Relaxed structures: In0.5Ga0.5As/In0.5Al0.5As on In0.5Ga0.5As(110)

Each layer is strained to the substrate's lattice, and an alloy is one quasirandom cell.

Bulk In0.5Al0.5As, strained in its (110) plane (8 Al, 16 As and 8 In atoms), relaxed in r2SCAN+rVV10:
32
Lattice="8.3 0 0 0 11.738 0 0 0 8.2983" pbc="T T T"
As 6.223 4.286 0.932
As 2.181 10.271 0.931
As 2.073 4.402 1.039
In 4.186 5.923 1.001
In 8.261 5.922 0.999
As 6.112 10.16 1.038
Al 4.183 11.68 1.005
In 8.264 11.685 1
As 4.151 1.237 3.111
In 6.189 2.881 3.149
As 8.194 7.454 3.11
Al 6.193 8.849 3.144
In 2.112 8.857 3.148
As 0.002 1.35 3.218
In 2.113 2.881 3.15
As 4.264 7.339 3.218
As 2.18 4.517 5.188
Al 4.182 5.921 5.219
In 8.263 5.922 5.222
As 6.223 10.271 5.188
Al 4.181 11.686 5.217
Al 8.267 11.691 5.219
As 6.112 4.402 5.3
As 2.075 10.382 5.3
As 8.194 1.465 7.147
As 4.152 7.452 7.148
In 2.112 2.881 7.226
Al 6.192 2.882 7.229
Al 2.108 8.861 7.229
Al 6.195 8.855 7.23
As 4.263 1.352 7.259
As 0.001 7.567 7.26

A superlattice of the two layers (16 Al, 64 As, 16 Ga and 32 In atoms), relaxed in r2SCAN:
128
Lattice="8.3 0 0 0 11.738 0 0 0 33.1877" pbc="T T T"
As 6.224 4.283 0.926
As 2.18 10.265 0.928
As 2.071 4.402 1.038
In 4.187 5.918 0.996
In 8.258 5.922 0.993
As 6.122 10.159 1.035
Ga 4.186 11.667 1
In 8.268 11.687 1.001
As 4.153 1.243 3.104
In 6.189 2.879 3.144
As 8.191 7.451 3.106
Ga 6.188 8.848 3.148
In 2.108 8.854 3.143
As 0.004 1.356 3.215
In 2.118 2.883 3.151
As 4.258 7.338 3.211
As 2.185 4.524 5.185
Ga 4.19 5.928 5.222
In 8.265 5.926 5.22
As 6.222 10.273 5.188
Ga 4.181 11.685 5.213
Ga 8.263 11.699 5.22
As 6.118 4.403 5.288
As 2.072 10.378 5.285
As 8.194 1.47 7.151
In 2.11 2.889 7.222
Ga 6.182 2.878 7.217
As 4.154 7.449 7.157
Ga 2.113 8.871 7.219
Ga 6.195 8.859 7.226
As 4.25 1.356 7.254
As 0.005 7.562 7.255
As 6.222 4.281 9.224
As 2.18 10.271 9.227
As 2.07 4.403 9.338
In 4.186 5.916 9.298
In 8.256 5.921 9.29
As 6.124 10.165 9.334
Ga 4.188 11.669 9.294
In 8.267 11.69 9.298
As 4.152 1.242 11.401
In 2.117 2.883 11.45
In 6.188 2.878 11.442
As 8.19 7.45 11.403
Ga 6.187 8.847 11.444
In 2.108 8.853 11.44
As 0.004 1.355 11.515
As 4.257 7.337 11.512
As 2.184 4.524 13.483
Ga 4.19 5.928 13.522
In 8.265 5.926 13.517
As 6.221 10.272 13.484
Ga 4.18 11.685 13.51
Ga 8.262 11.699 13.519
As 6.119 4.404 13.587
As 2.071 10.377 13.583
As 8.194 1.471 15.449
In 2.11 2.889 15.519
Ga 6.182 2.88 15.516
As 4.154 7.451 15.455
Ga 2.111 8.872 15.519
Ga 6.196 8.86 15.524
As 4.251 1.354 15.552
As 0.004 7.561 15.553
As 6.221 4.285 17.525
As 2.181 10.276 17.526
As 2.072 4.402 17.635
In 4.184 5.921 17.597
In 8.26 5.921 17.591
As 6.113 10.165 17.633
Al 4.185 11.68 17.595
In 8.262 11.687 17.594
As 4.152 1.235 19.704
In 2.113 2.88 19.746
In 6.19 2.88 19.742
As 8.193 7.452 19.703
Al 6.193 8.848 19.737
In 2.112 8.854 19.74
As 0.002 1.349 19.814
As 4.265 7.338 19.814
As 2.182 4.517 21.783
Al 4.183 5.922 21.814
In 8.263 5.921 21.815
As 6.223 10.27 21.78
Al 4.181 11.683 21.809
Al 8.268 11.689 21.812
As 6.111 4.401 21.893
As 2.075 10.381 21.892
As 8.193 1.463 23.739
As 4.153 7.453 23.741
In 2.112 2.878 23.819
Al 6.192 2.88 23.821
Al 2.108 8.861 23.821
Al 6.195 8.856 23.822
As 4.263 1.349 23.851
As 0.001 7.567 23.851
As 6.222 4.285 25.821
As 2.182 10.27 25.82
As 2.073 4.401 25.929
In 4.185 5.923 25.89
In 8.261 5.922 25.888
As 6.111 10.16 25.927
Al 4.182 11.679 25.895
In 8.264 11.683 25.891
As 4.152 1.236 28.001
In 2.113 2.88 28.04
In 6.19 2.88 28.038
As 8.193 7.453 28
Al 6.193 8.85 28.034
In 2.112 8.855 28.037
As 0.002 1.349 28.108
As 4.265 7.339 28.107
As 2.182 4.517 30.078
Al 4.183 5.921 30.107
In 8.263 5.92 30.11
As 6.224 10.27 30.078
Al 4.181 11.682 30.106
Al 8.268 11.689 30.108
As 6.11 4.4 30.189
As 2.075 10.381 30.187
As 8.194 1.463 32.035
As 4.153 7.451 32.036
As 4.262 1.351 32.146
In 2.112 2.878 32.116
Al 6.193 2.878 32.116
As 0.002 7.568 32.147
Al 2.11 8.86 32.114
Al 6.194 8.853 32.117
